Relaxed structures from a DFT study of gaseous AlMeCl2; name: dichloro(methyl)aluminium

They can include metastable forms and fragments. An ion may have rearranged or come apart. Learned potentials proposed many of the starting structures.

The neutral form of AlMeCl2 (1 Al, 1 C, 2 Cl and 3 H atoms, singlet), relaxed in ωB97X-D3(BJ):
7
pbc="F F F"
Al 0.533 -0.298 -0.734
C -0.528 0.295 0.762
H -0.468 -0.397 1.604
H -1.58 0.378 0.468
H -0.211 1.287 1.096
Cl 0.989 0.981 -2.32
Cl 1.265 -2.247 -0.877

The cation of AlMeCl2 (1 Al, 1 C, 2 Cl and 3 H atoms, charge +1, doublet), relaxed in ωB97X-D3(BJ):
7
pbc="F F F"
Al 0.657 -0.354 -0.919
C -0.587 0.309 0.832
H -0.537 -0.554 1.491
H -1.496 0.468 0.248
H 0.023 1.183 1.066
Cl 0.694 1.188 -2.221
Cl 1.246 -2.24 -0.498

The anion of AlMeCl2 (1 Al, 1 C, 2 Cl and 3 H atoms, charge -1, doublet), relaxed in ωB97X-D3(BJ):
7
pbc="F F F"
Al 1.053 -0.181 -0.453
C -0.441 0.306 0.77
H -0.404 -0.271 1.7
H -1.397 0.094 0.276
H -0.419 1.371 1.026
Cl 0.807 0.996 -2.316
Cl 0.801 -2.314 -1.004
